Relaxed crystal structures

NaBaI3 (P21/c), relaxed in r2SCAN+rVV10:
{"group": "P2_1/c", "cell": {"a": 10.114, "b": 8.518, "c": 10.509, "beta": 101.98}, "sites": [["Na", "4e", 0.0948, 0.209, 0.4505], ["Ba", "4e", 0.3738, 0.742, 0.8526], ["I", "4e", 0.0353, 0.6429, 0.8123], ["I", "4e", 0.3167, 0.0175, 0.0775], ["I", "4e", 0.343, 0.0069, 0.6061]]}

BaAs2P (P-1), relaxed in r2SCAN+rVV10:
{"group": "P-1", "cell": {"a": 6.308, "b": 6.307, "c": 5.994, "alpha": 108.68, "beta": 108.3, "gamma": 74.85}, "sites": [["Ba", "2i", 0.1607, 0.161, 0.3396], ["As", "2i", 0.4799, 0.5017, 0.2016], ["As", "2i", 0.6241, 0.0983, 0.1846], ["P", "2i", 0.0901, 0.6152, 0.1675]]}

BaAs2P (C2), relaxed in r2SCAN+rVV10:
{"group": "C2", "cell": {"a": 11.923, "b": 7.901, "c": 4.95, "beta": 113.08}, "sites": [["Ba", "4c", 0.1705, 0, 0.3064], ["As", "4c", 0.3975, 0.017, -0.0003], ["As", "4c", 0.0932, 0.262, 0.7193], ["P", "4c", 0.0848, 0.7476, 0.6967]]}

BaS2 (C2/c), relaxed in r2SCANh:
{"group": "C2/c", "cell": {"a": 9.359, "b": 4.783, "c": 9.062, "beta": 118.31}, "sites": [["Ba", "4e", 0, 0.143, 0.25], ["S", "8f", 0.1615, 0.3528, 0.0206]]}
